Relaxed point defects in Li6ZnGe3Te2S8 (C2)

Each is one defect in a periodic cell, named by the atoms that it adds and removes. Nearby atoms may have rearranged, and its site needn't be the most stable one. Unless it was free, the lattice is the bulk crystal's, which may come from another functional.

Zn in place of one Te atom (Ge9Li18S24Te5Zn4, charge +3, atomic moments summing to 0.6 μB), loosely relaxed in r2SCAN+rVV10:
60
Lattice="6.2108 -8.3797 0.0035 6.2108 8.3797 0.0035 -0.3822 0 12.3607" pbc="T T T"
Ge 6.213 -2.904 0.065
Zn 6.193 -5.904 0.246
S 7.895 -4.329 0.572
S 1.763 -1.171 0.604
S 8 1.415 0.609
Li 9.822 -2.498 1.275
Li 3.491 0.334 1.276
Li 9.204 3.322 1.339
Te 5.631 -1.344 2.019
Te 5.611 4.159 1.963
Li 7.62 5.931 2.578
Li 7.742 0.347 2.678
Li 8.077 -5.013 2.838
S 3.1 1.463 3.305
S 3.024 -3.988 3.401
S 9.336 -1.308 3.352
Ge 4.879 2.578 3.933
Ge 4.854 -2.939 3.969
S 6.569 -4.294 4.435
Ge 10.966 -0.439 4.407
S 6.618 1.322 4.502
S 6.637 6.908 4.529
Li 2.438 -0.093 4.96
Li 8.477 2.757 4.989
Li 8.454 -2.892 5.085
S 10.459 1.331 5.514
S 4.195 4.041 5.486
S 4.268 -1.516 5.574
Zn 6.11 -5.743 6.215
Zn 5.985 5.283 6.249
Zn 6.015 -0.136 6.251
S 1.645 1.227 6.796
S 7.801 -1.49 6.891
S 7.788 4.029 6.888
Li 3.496 -2.931 7.339
Li 3.496 2.741 7.401
Li 9.648 -0.019 7.467
S 5.457 -4.254 7.901
S 5.373 6.895 7.856
S 5.391 1.351 7.951
Ge 1.009 -0.33 8.266
Ge 7.191 -2.964 8.458
Ge 7.128 2.626 8.498
S 9.001 -4.026 9.05
S 2.739 -1.401 9.017
S 8.917 1.524 9.094
Li 4.287 -5.257 9.706
Li 4.264 0.27 9.728
Li 4.348 5.961 9.828
Te 6.526 -6.937 10.11
Te 6.403 -1.388 10.432
Te 6.412 4.211 10.471
Li 2.504 3.054 10.995
Li 2.271 -2.456 11.106
Li 8.538 0.359 11.094
S 4.027 1.399 11.776
S 10.254 -1.11 11.869
S 4.166 -4.367 11.984
Ge -0.326 -0.031 12.254
Ge 5.813 2.511 12.36

Zn in place of one Te atom (Ge9Li18S24Te5Zn4, charge -1, atomic moments summing to 0.7 μB), loosely relaxed in r2SCAN+rVV10:
60
Lattice="6.2108 -8.3797 0.0035 6.2108 8.3797 0.0035 -0.3822 0 12.3607" pbc="T T T"
Ge 6.262 2.333 0.016
Ge 6.148 8.252 0.074
S 7.976 -4.167 0.602
S 1.754 -1.336 0.613
S 8.731 1.474 0.876
Li 9.219 3.753 1.102
Li 3.385 0.277 1.224
Li 9.634 -2.474 1.296
Zn 10.845 0.956 1.63
Te 5.618 -1.308 1.913
Te 5.642 4.155 1.898
Li 7.661 -5.313 2.62
Li 7.827 0.221 2.658
Li 7.638 5.955 2.682
S 3.098 1.495 3.285
S 3.123 -3.99 3.355
S 9.346 -1.377 3.437
Ge 4.918 -2.877 3.913
Ge 11.061 0.031 3.867
Ge 4.891 2.639 3.871
S 6.608 -4.247 4.441
S 6.64 1.352 4.43
S 6.599 7.035 4.471
Li 8.576 -2.907 5.039
Li 2.35 -0.05 4.97
Li 8.585 2.748 4.981
S 4.288 -1.457 5.522
S 4.279 4.041 5.508
S 10.387 1.309 5.649
Zn 6.035 5.489 6.127
Zn 5.956 -5.712 6.208
Zn 6.059 -0.083 6.196
S 1.579 1.321 6.793
S 7.795 4.074 6.844
S 7.815 -1.495 6.851
Li 3.47 -2.852 7.321
Li 9.701 -0.061 7.447
Li 3.485 2.724 7.365
S 5.422 -4.162 7.921
S 5.441 1.38 7.926
S 5.434 6.935 7.896
Ge 0.962 -0.128 8.4
Ge 7.187 -2.905 8.468
Ge 7.199 2.66 8.485
S 8.949 -4.077 9.024
S 2.739 -1.291 8.958
S 8.95 1.498 9.106
Li 4.419 -5.338 9.742
Li 4.352 0.243 9.72
Li 4.425 5.806 9.718
Te 6.492 -6.996 10.384
Te 6.523 -1.308 10.457
Te 6.51 4.163 10.491
Li 2.413 -2.355 11.078
Li 2.411 3.135 11.083
Li 8.792 0.275 11.215
S 4.068 -4.058 11.708
S 10.325 -1.494 11.741
S 3.941 1.402 11.719
Ge 5.852 -2.98 12.355

Zn in place of one Ge atom (Ge8Li18S24Te6Zn4, charge -2), loosely relaxed in r2SCAN+rVV10:
60
Lattice="6.2108 -8.3797 0.0035 6.2108 8.3797 0.0035 -0.3822 0 12.3607" pbc="T T T"
Ge 6.21 2.52 0.003
Ge 6.207 8.219 0.003
S 8.141 -4.268 0.621
S 1.788 -1.279 0.59
S 7.987 1.411 0.616
Li 9.558 -2.521 1.202
Li 9.562 3.153 1.247
Li 3.487 0.315 1.312
Te 5.589 -6.885 1.947
Te 5.568 -1.423 1.914
Te 5.615 4.216 1.929
Li 7.76 -5.275 2.618
Li 7.574 0.213 2.63
Li 7.72 5.877 2.603
S 9.334 -1.264 3.285
S 3.098 -4.06 3.371
S 3.135 1.514 3.384
Ge 4.887 -2.876 3.884
Ge 11.095 -0.111 3.877
Ge 4.909 2.667 3.917
S 6.638 6.981 4.442
S 6.625 -4.208 4.454
S 6.671 1.418 4.493
Li 8.552 -2.821 4.941
Li 2.385 -0.054 5.026
Li 8.6 2.783 5.032
S 10.474 1.297 5.518
S 4.26 4.134 5.495
S 4.248 -1.498 5.568
Zn 6.018 -5.661 6.184
Zn 6.02 -0.109 6.183
Zn 6.017 5.516 6.185
S 7.792 -1.498 6.799
S 1.564 1.298 6.849
S 7.778 4.134 6.869
Li 9.654 -0.053 7.341
Li 3.439 2.783 7.332
Li 3.487 -2.821 7.424
S 5.415 -4.203 7.912
S 5.369 1.42 7.873
S 5.399 6.983 7.927
Ge 7.13 2.669 8.448
Ge 7.152 -2.873 8.486
Ge 0.943 -0.109 8.489
S 8.941 -4.06 8.992
S 8.906 1.52 8.981
S 2.706 -1.262 9.08
Li 4.281 -5.271 9.746
Li 4.469 0.212 9.733
Li 4.319 5.873 9.763
Te 6.449 -6.887 10.422
Te 6.474 -1.423 10.449
Te 6.424 4.216 10.44
Li 8.552 0.317 11.05
Li 2.475 3.147 11.114
Li 2.484 -2.514 11.161
S 3.897 -4.262 11.742
S 4.054 1.409 11.746
S 10.246 -1.28 11.773
Zn 5.83 -3.304 12.363

Zn in place of one Ge atom (Ge8Li18S24Te6Zn4, charge -1, atomic moments summing to 0.6 μB), loosely relaxed in r2SCAN+rVV10:
60
Lattice="6.2108 -8.3797 0.0035 6.2108 8.3797 0.0035 -0.3822 0 12.3607" pbc="T T T"
Ge 6.183 2.519 0.017
Ge 6.252 8.215 0.01
Zn 5.966 -3.286 0.102
S 8.117 -3.952 0.348
S 1.82 -1.29 0.6
S 7.942 1.381 0.634
Li 9.64 -2.395 1.242
Li 9.51 3.113 1.277
Li 3.468 0.306 1.354
Te 5.593 -6.864 1.93
Te 5.592 4.242 1.925
Te 5.538 -1.398 1.953
Li 7.751 -5.101 2.456
Li 7.723 5.871 2.607
Li 7.572 0.213 2.665
S 9.347 -1.237 3.32
S 3.06 1.621 3.328
S 3.083 -4.084 3.383
Ge 4.858 -2.89 3.901
Ge 11.129 -0.106 3.903
Ge 4.88 2.687 3.919
S 6.632 -4.193 4.419
S 6.658 6.974 4.449
S 6.616 1.404 4.5
Li 8.57 -2.826 4.968
Li 2.389 -0.021 4.965
Li 8.576 2.747 5.035
S 10.5 1.314 5.521
S 4.267 4.124 5.527
S 4.218 -1.503 5.566
Zn 6.063 -5.668 6.158
Zn 5.99 -0.128 6.188
Zn 6.036 5.502 6.196
S 7.788 -1.487 6.811
S 1.6 1.287 6.84
S 7.772 4.085 6.883
Li 9.686 -0.056 7.335
Li 3.499 2.711 7.332
Li 3.468 -2.848 7.411
S 5.433 -4.207 7.892
S 5.432 6.983 7.927
S 5.394 1.32 7.958
Ge 7.198 -2.933 8.43
Ge 0.982 -0.123 8.476
Ge 7.137 2.631 8.473
S 8.998 -4.075 8.938
S 8.918 1.484 9
S 2.725 -1.302 9.09
Li 4.3 -5.298 9.72
Li 4.319 5.901 9.746
Li 4.438 0.161 9.833
Te 6.465 -6.881 10.41
Te 6.376 4.199 10.433
Te 6.643 -1.527 10.549
Li 2.493 3.124 11.016
Li 2.383 -2.556 11.146
Li 8.663 0.389 11.117
S 3.795 -4.321 11.721
S 10.293 -1.277 11.772
S 4.01 1.405 11.793

Ge in place of one S atom (Ge10Li18S23Te6Zn3, charge -2), loosely relaxed in r2SCAN+rVV10:
60
Lattice="6.2108 -8.3797 0.0035 6.2108 8.3797 0.0035 -0.3822 0 12.3607" pbc="T T T"
Ge 5.946 -2.953 0.247
S 8.04 1.522 0.391
S 7.894 -4.156 0.549
S 1.806 -1.293 0.605
Li 9.553 -2.565 1.149
Li 9.553 3.25 1.145
Li 3.474 0.354 1.414
Te 5.519 -6.923 1.904
Te 5.503 4.197 1.888
Li 8.403 0.485 2.42
Te 5.904 -0.719 2.541
Li 7.609 -5.179 2.584
Li 7.613 5.82 2.564
S 3.246 -3.878 3.215
S 9.491 -1.369 3.306
S 2.9 1.611 3.37
Ge 11.224 -0.179 3.894
Ge 4.933 -2.68 4.022
Ge 4.834 2.534 3.962
Ge 6.756 1.074 4.343
S 6.609 -4.133 4.464
S 6.76 6.953 4.474
Li 8.779 2.819 4.808
Li 8.547 -2.812 4.999
Li 2.452 -0.03 5.027
S 10.546 1.282 5.465
S 4.207 4.143 5.486
S 4.155 -1.564 5.796
Zn 6.001 5.445 6.14
Zn 6.075 -5.679 6.155
Zn 6.001 -0.177 6.26
S 7.755 4.001 6.743
S 7.767 -1.589 6.914
S 1.602 1.283 6.859
Li 9.627 -0.077 7.252
Li 3.469 2.803 7.343
Li 3.41 -2.991 7.52
S 5.419 -4.302 7.922
S 5.331 1.375 7.929
S 5.389 6.971 7.857
Ge 7.107 2.618 8.402
Ge 7.149 -2.991 8.545
Ge 0.933 -0.146 8.453
S 8.89 1.465 8.922
S 8.934 -4.155 9.098
S 2.664 -1.32 9.088
Li 4.312 -5.412 9.693
Li 4.303 5.868 9.687
Li 4.375 0.2 9.767
Te 6.45 -6.936 10.417
Te 6.387 4.218 10.359
Te 6.399 -1.457 10.458
Li 8.533 0.243 10.946
Li 2.359 -2.561 11.136
Li 2.403 3.102 11.183
S 3.94 -4.247 11.617
S 10.242 -1.314 11.728
S 4.006 1.391 11.788
Ge 5.776 2.566 12.325
Ge 5.828 8.17 12.346

Ge in place of one Te atom (Ge10Li18S24Te5Zn3, charge -2), relaxed in r2SCAN+rVV10:
60
Lattice="6.2108 -8.3797 0.0035 6.2108 8.3797 0.0035 -0.3822 0 12.3607" pbc="T T T"
Ge 6.227 2.534 0.038
Ge 6.131 8.217 0.259
S 8.007 -4.104 0.589
S 1.766 -1.413 0.56
S 8.078 1.493 0.641
Li 3.273 0.312 1.238
Li 9.606 -2.417 1.261
Li 9.801 3.042 1.305
Ge 5.611 -6.872 1.936
Te 5.574 -1.33 1.919
Te 5.581 4.235 1.932
Li 7.555 -5.345 2.572
Li 7.775 0.242 2.635
Li 7.715 5.886 2.631
S 3.135 -4.066 3.322
S 3.03 1.554 3.286
S 9.358 -1.324 3.359
Ge 11.163 -0.02 3.681
Ge 4.9 -2.922 3.904
Ge 4.862 2.628 3.887
S 6.658 -4.17 4.474
S 6.652 1.358 4.452
S 6.624 6.933 4.453
Li 2.285 -0.036 4.935
Li 8.623 -2.831 5.002
Li 8.611 2.731 4.994
S 4.245 -1.463 5.49
S 10.465 1.276 5.484
S 4.26 4.054 5.533
Zn 5.982 -5.727 6.132
Zn 6.029 5.478 6.139
Zn 6.029 -0.109 6.168
S 1.564 1.298 6.843
S 7.794 -1.492 6.859
S 7.787 4.063 6.865
Li 3.455 -2.825 7.337
Li 9.716 -0.024 7.336
Li 3.459 2.735 7.37
S 5.398 -4.196 7.886
S 5.411 1.362 7.917
S 5.411 6.95 7.906
Ge 7.151 -2.932 8.454
Ge 0.926 -0.118 8.477
Ge 7.169 2.638 8.484
S 8.926 -4.074 9.042
S 2.72 -1.278 9.009
S 8.94 1.484 9.069
Li 4.41 -5.346 9.746
Li 4.359 5.871 9.748
Li 4.343 0.267 9.751
Te 6.472 -1.34 10.435
Te 6.452 4.209 10.444
Te 6.452 -6.995 10.491
Li 2.398 -2.452 11.083
Li 2.385 3.092 11.101
Li 8.72 0.313 11.189
S 4.024 -4.107 11.737
S 10.278 -1.393 11.77
S 4.028 1.437 11.776
Ge 5.82 -3.022 12.355

Ge in place of one Li atom (Ge10Li17S24Te6Zn3, charge +3), loosely relaxed in r2SCAN+rVV10:
60
Lattice="6.2108 -8.3797 0.0035 6.2108 8.3797 0.0035 -0.3822 0 12.3607" pbc="T T T"
Ge 6.243 -3.022 0.167
S 1.506 -1.377 0.499
S 8.035 1.419 0.454
S 8.07 -4.096 0.61
Li 3.276 0.257 1.242
Li 9.727 -2.52 1.311
Li 9.676 3.232 1.258
Te 5.55 -6.857 2.015
Te 5.54 -1.327 1.989
Te 5.73 4.157 1.962
Li 7.738 0.186 2.633
Li 7.783 5.961 2.645
Li 7.766 -5.274 2.655
S 3.12 -4.055 3.344
S 9.39 -1.317 3.319
S 3.133 1.479 3.303
Ge 4.91 2.582 3.912
Ge 4.903 -2.953 3.973
Ge 11.129 -0.173 3.974
S 6.689 1.34 4.437
S 6.671 -4.208 4.48
S 6.684 6.946 4.48
Li 8.637 -2.857 4.991
Li 2.39 -0.033 5.008
Li 8.607 2.713 4.972
S 4.268 -1.495 5.538
S 4.315 4.05 5.49
S 10.481 1.282 5.559
Zn 6.058 -0.153 6.119
Zn 6.052 -5.722 6.168
Zn 6.089 5.399 6.161
S 7.853 -1.47 6.848
S 1.602 1.293 6.865
S 7.87 3.974 6.918
Li 3.472 2.766 7.333
Li 3.486 -2.817 7.369
Li 9.781 -0.107 7.383
S 5.432 -4.174 7.897
S 5.391 1.325 7.881
S 5.459 6.892 7.895
Ge 7.238 -2.974 8.342
Ge 0.969 -0.178 8.417
Ge 7.014 2.669 8.477
S 8.962 -4.068 9.063
S 2.729 -1.307 9.054
S 8.868 1.445 9.23
Li 4.171 0.428 9.67
Li 4.357 5.882 9.707
Li 4.376 -5.221 9.759
Te 6.436 -6.885 10.344
Te 6.325 -1.367 10.403
Te 6.467 4.251 10.456
Ge 8.31 0.212 11.035
Li 2.443 -2.36 11.142
Li 2.373 3.121 11.101
S 10.006 -1.12 11.668
S 4.079 -4.034 11.756
S 3.974 1.422 11.772
Ge 5.709 2.598 12.3
Ge 11.965 0.029 12.359

Ge in place of one Li atom (Ge10Li17S24Te6Zn3, charge +1), relaxed in r2SCAN+rVV10:
60
Lattice="6.2108 -8.3797 0.0035 6.2108 8.3797 0.0035 -0.3822 0 12.3607" pbc="T T T"
Ge 6.279 -2.981 0.082
Ge 6.263 8.002 0.067
S 7.914 1.519 0.532
S 8.034 -4.146 0.624
S 1.908 -1.351 0.64
Li 9.615 3.211 1.168
Li 3.441 0.361 1.289
Li 9.614 -2.567 1.453
Te 5.515 -6.997 1.868
Te 5.609 -1.326 1.967
Te 5.609 4.213 1.991
Li 7.638 -5.367 2.622
Li 7.708 0.328 2.622
Li 7.735 5.866 2.657
S 3.15 -4.099 3.287
S 3.104 1.5 3.344
S 9.284 -1.238 3.38
Ge 4.901 -2.947 3.912
Ge 11.079 -0.115 3.926
Ge 4.879 2.628 3.935
S 6.631 6.998 4.444
S 6.653 -4.215 4.463
S 6.647 1.372 4.476
Li 8.569 -2.84 5
Li 2.359 -0.032 5.019
Li 8.571 2.771 4.977
S 4.246 -1.514 5.502
S 10.471 1.347 5.513
S 4.246 4.099 5.505
Zn 5.995 5.504 6.141
Zn 6.031 -5.672 6.202
Zn 6.008 -0.135 6.158
S 7.802 -1.477 6.847
S 7.773 4.134 6.803
S 1.562 1.309 6.874
Li 9.7 -0.036 7.307
Li 3.44 2.773 7.348
Li 3.458 -2.811 7.37
S 5.422 -4.15 7.935
S 5.353 1.372 7.867
S 5.383 6.966 7.888
Ge 7.205 -2.912 8.439
Ge 0.925 -0.146 8.444
Ge 7.058 2.703 8.36
S 8.876 1.579 8.932
S 2.709 -1.266 9.044
S 8.917 -4.096 9.069
Li 4.326 -5.25 9.714
Li 4.334 0.315 9.726
Li 4.385 5.797 9.686
Te 6.481 4.238 10.389
Te 6.317 -7.054 10.458
Te 6.551 -1.282 10.467
Li 2.447 -2.427 11.104
Ge 8.873 0.332 11.147
Li 2.266 3.073 11.081
S 4.117 -4.033 11.714
S 3.941 1.469 11.737
S 10.444 -1.766 11.927
Ge 5.683 2.642 12.305

Ge in place of one Zn atom (Ge10Li18S24Te6Zn2, charge +2), loosely relaxed in r2SCAN+rVV10:
60
Lattice="6.2108 -8.3797 0.0035 6.2108 8.3797 0.0035 -0.3822 0 12.3607" pbc="T T T"
Ge 6.212 -3.066 0.003
Ge 6.209 2.542 0.004
Ge 6.208 8.119 0.006
S 8.022 -4.131 0.615
S 1.802 -1.353 0.568
S 7.997 1.412 0.567
Li 9.57 3.111 1.212
Li 9.605 -2.428 1.327
Li 3.425 0.291 1.289
Te 5.59 -6.925 1.91
Te 5.585 4.212 1.938
Te 5.665 -1.4 1.981
Li 7.749 -5.385 2.598
Li 7.744 0.343 2.631
Li 7.688 5.859 2.602
S 3.104 -4.106 3.313
S 9.361 -1.184 3.441
S 3.146 1.477 3.353
Ge 4.81 -2.913 3.91
Ge 11.217 -0.138 3.866
Ge 4.916 2.638 3.906
S 6.638 -4.279 4.514
S 6.662 1.358 4.472
S 6.707 6.982 4.494
Li 8.658 -2.842 5.016
Li 2.418 -0.039 4.998
Li 8.503 2.813 5.019
S 10.537 1.399 5.536
S 4.277 4.093 5.494
S 4.261 -1.528 5.555
Ge 6.016 -5.658 6.184
Zn 6.02 -0.105 6.187
Zn 6.019 5.469 6.189
S 7.779 -1.53 6.817
S 1.495 1.402 6.835
S 7.763 4.093 6.879
Li 3.534 2.809 7.35
Li 3.379 -2.839 7.353
Li 9.619 -0.04 7.376
S 5.403 -4.276 7.855
S 5.377 1.359 7.9
S 5.331 6.985 7.88
Ge 7.227 -2.91 8.465
Ge 0.821 -0.135 8.507
Ge 7.121 2.639 8.468
S 2.68 -1.179 8.928
S 8.894 1.482 9.018
S 8.934 -4.107 9.053
Li 4.299 0.342 9.742
Li 4.29 -5.378 9.767
Li 4.347 5.859 9.768
Te 6.379 -1.395 10.395
Te 6.451 4.217 10.435
Te 6.443 -6.921 10.463
Li 2.433 -2.424 11.04
Li 8.616 0.296 11.079
Li 2.464 3.111 11.15
S 4.017 -4.127 11.752
S 10.233 -1.351 11.8
S 4.036 1.416 11.802

Zn in place of one Li atom (Ge18Li35S48Te12Zn7, charge +1), relaxed in r2SCAN+rVV10:
120
Lattice="12.4217 5.5864 0.007 -5.8286 2.7932 -12.3642 -6.2108 13.9661 -0.0035" pbc="T T T"
Ge -5.869 19.335 -12.331
S -4.036 7.041 -11.774
S 2.169 9.846 -11.771
S -4.024 12.64 -11.765
S -10.264 15.412 -11.785
S 2.177 15.434 -11.769
S -4.047 18.207 -11.671
Li -2.452 8.729 -11.104
Li -8.624 11.497 -11.092
Li 3.783 11.512 -11.092
Li -2.394 14.273 -11.108
Li -8.715 17.119 -11.119
Li -2.405 19.926 -11.078
Te -6.548 15.385 -10.459
Te -0.253 18.225 -10.456
Te -0.244 7.048 -10.42
Te -6.462 9.805 -10.436
Te 5.967 9.814 -10.426
Te -0.237 12.609 -10.424
Li -4.36 11.439 -9.751
Zn -4.51 16.975 -9.761
Li -4.353 5.877 -9.741
Li 1.882 8.7 -9.73
Li 1.856 14.264 -9.742
Li 1.855 19.856 -9.733
S -2.805 15.559 -9.077
S -2.711 4.301 -9.032
S 3.493 7.124 -9.025
S -2.724 9.895 -9.027
S -8.936 12.706 -9.032
S 3.479 12.701 -9.027
Ge -0.954 5.466 -8.473
Ge -0.954 11.044 -8.453
Ge -0.973 16.708 -8.468
Ge 5.272 8.258 -8.438
Ge -7.158 13.812 -8.412
Ge 5.257 13.833 -8.443
S 0.849 4.175 -7.914
S -5.408 6.973 -7.906
S 7.017 6.969 -7.891
S 0.802 9.775 -7.901
S -5.397 12.552 -7.908
S 0.719 15.358 -7.938
Li -3.479 2.761 -7.352
Li 2.768 5.598 -7.356
Li -3.467 8.338 -7.361
Li 2.743 11.148 -7.361
Li -3.492 13.939 -7.374
Li 2.702 16.714 -7.377
S -1.604 12.497 -6.869
S 4.614 15.28 -6.853
S -1.555 6.872 -6.848
S 4.631 9.688 -6.84
S -7.78 15.285 -6.848
S -1.602 18.084 -6.836
Zn 0.202 8.285 -6.177
Zn -6.034 11.051 -6.178
Zn 6.399 11.07 -6.177
Zn 0.157 13.863 -6.176
Zn 0.195 19.455 -6.167
Zn -6.002 16.622 -6.146
S 1.96 6.896 -5.507
S -4.262 9.684 -5.518
S 8.161 9.685 -5.504
S 1.941 12.499 -5.522
S -4.236 15.259 -5.507
S 1.947 18.048 -5.502
Li -2.372 5.545 -4.99
Li 3.853 8.347 -4.986
Li -2.376 11.147 -5.01
Li 3.843 13.942 -4.986
Li -2.367 16.728 -4.98
Li 3.835 19.517 -4.989
S -0.418 4.178 -4.476
S -0.438 9.777 -4.461
S -6.647 12.559 -4.466
S 5.773 12.558 -4.454
S 5.778 6.959 -4.436
S -0.441 15.351 -4.445
Ge 1.332 5.456 -3.906
Ge -4.892 8.241 -3.92
Ge 7.529 8.245 -3.905
Ge 1.321 11.048 -3.929
Ge -4.892 13.822 -3.906
Ge 1.321 16.61 -3.9
S 3.101 4.312 -3.32
S -3.113 7.108 -3.334
S 9.304 7.104 -3.326
S 3.09 9.91 -3.334
S -3.117 12.683 -3.328
S 3.087 15.471 -3.292
Li -1.487 3.084 -2.631
Li 4.732 5.865 -2.593
Li -1.49 8.675 -2.618
Li 4.722 11.465 -2.614
Li -1.499 14.248 -2.617
Li 4.724 17.046 -2.618
Te 0.62 1.432 -1.933
Te 6.859 4.203 -1.891
Te 0.62 7.015 -1.933
Te 6.831 9.817 -1.933
Te 0.627 12.622 -1.943
Te 6.834 15.401 -1.937
Li 2.789 3.122 -1.259
Li 2.795 8.711 -1.27
Li -3.423 11.497 -1.269
Li 9.012 11.503 -1.258
Li 9.023 5.944 -1.249
Li 2.795 14.279 -1.223
S -1.799 4.244 -0.592
S 4.404 7.051 -0.579
S -1.795 9.851 -0.574
S 4.412 12.633 -0.574
S -1.804 15.409 -0.571
S 4.4 18.222 -0.59
Ge -0.005 5.353 -0.002
Ge 6.203 8.16 -0.002
Ge 0.023 10.941 -0.038
Ge 6.214 13.743 -0.007
Ge 6.196 19.328 0.002

Li in place of one Zn atom (Ge18Li37S48Te12Zn5, charge -1), relaxed in r2SCAN+rVV10:
120
Lattice="12.4217 5.5864 0.007 -5.8286 2.7932 -12.3642 -6.2108 13.9661 -0.0035" pbc="T T T"
Ge 0.376 22.118 -12.343
S -4.044 7.046 -11.779
S -4.021 12.642 -11.78
S -10.239 15.433 -11.764
S 2.181 15.424 -11.774
S -4.051 18.186 -11.786
S 2.181 9.836 -11.737
Li -2.431 8.707 -11.093
Li -8.636 11.512 -11.131
Li 3.809 11.504 -11.086
Li -2.406 14.298 -11.095
Li -8.636 17.097 -11.089
Li -2.415 19.827 -11.142
Te -6.481 9.846 -10.476
Te -0.257 7.005 -10.428
Te 5.948 9.776 -10.403
Te -0.237 12.608 -10.43
Te -6.453 15.399 -10.434
Te -0.244 18.182 -10.427
Li -4.361 11.449 -9.76
Li -4.382 5.894 -9.731
Li 1.863 8.633 -9.725
Li 1.872 14.253 -9.745
Li -4.35 17.044 -9.736
Li 1.86 19.829 -9.742
S 3.464 7.011 -9.098
S -8.921 12.686 -9.052
S -2.737 4.314 -9.027
S -2.721 9.904 -9.03
S 3.508 12.718 -9.038
S -2.718 15.482 -9.029
Ge -0.942 11.039 -8.453
Ge -7.15 13.825 -8.455
Ge 5.306 13.845 -8.466
Ge -0.962 5.446 -8.437
Ge 5.195 8.186 -8.436
Ge -0.942 16.623 -8.443
S 0.794 4.166 -7.897
S 6.987 6.93 -7.922
S -5.394 7.028 -7.937
S 0.814 9.768 -7.904
S -5.392 12.557 -7.911
S 0.813 15.348 -7.904
Li -3.513 2.743 -7.363
Li 2.735 5.539 -7.368
Li -3.497 8.357 -7.357
Li 2.794 11.12 -7.384
Li -3.465 13.933 -7.359
Li 2.751 16.724 -7.374
S 4.585 9.594 -6.878
S -1.569 12.482 -6.851
S -7.804 15.259 -6.86
S 4.639 15.294 -6.873
S -1.579 6.891 -6.839
S -1.581 18.049 -6.837
Zn 0.199 8.269 -6.185
Li 6.403 11.037 -6.178
Zn -6.009 11.05 -6.185
Zn 0.206 13.854 -6.179
Zn -6.046 16.642 -6.179
Zn 0.192 19.443 -6.179
S 1.967 6.885 -5.513
S 8.22 9.594 -5.474
S -4.241 9.706 -5.487
S 1.978 12.479 -5.524
S -4.265 15.272 -5.51
S 1.962 18.053 -5.517
Li -2.408 5.533 -4.979
Li 3.891 8.328 -4.994
Li -2.354 11.144 -4.992
Li 3.892 13.946 -5.002
Li -2.366 16.714 -4.987
Li 3.85 19.511 -4.982
S -0.436 4.173 -4.451
S -0.414 9.767 -4.461
S -6.636 12.554 -4.463
S -0.421 15.347 -4.453
S 5.815 6.929 -4.424
S 5.786 12.612 -4.422
Ge 1.323 5.445 -3.92
Ge 7.604 8.191 -3.913
Ge -4.912 8.255 -3.896
Ge 1.347 11.038 -3.926
Ge -4.892 13.831 -3.907
Ge 1.334 16.627 -3.908
S 3.096 4.304 -3.323
S -3.114 7.128 -3.321
S 3.117 9.902 -3.328
S -3.109 12.699 -3.327
S 3.104 15.484 -3.325
S 9.333 7.015 -3.247
Li -1.493 3.055 -2.618
Li 4.725 5.868 -2.603
Li -1.473 8.666 -2.625
Li 4.765 11.48 -2.631
Li -1.474 14.249 -2.615
Li 4.75 17.031 -2.616
Te 0.627 1.431 -1.922
Te 6.832 4.219 -1.92
Te 0.637 7.014 -1.943
Te 6.853 9.777 -1.944
Te 0.639 12.607 -1.947
Te 6.868 15.431 -1.891
Li 2.791 3.123 -1.257
Li 2.813 8.709 -1.265
Li -3.405 11.524 -1.251
Li 9 11.498 -1.27
Li 2.809 14.282 -1.27
Li 9.005 5.879 -1.194
S -1.8 4.252 -0.597
S 4.421 7.043 -0.571
S -1.787 9.859 -0.604
S 4.422 12.628 -0.581
S -1.809 15.419 -0.588
S 4.427 18.194 -0.588
Ge -0.008 5.367 -0.005
Ge 6.226 8.153 0.003
Ge 0.011 10.957 -0.008
Ge 6.216 13.743 0.001
Ge -0.01 16.524 0
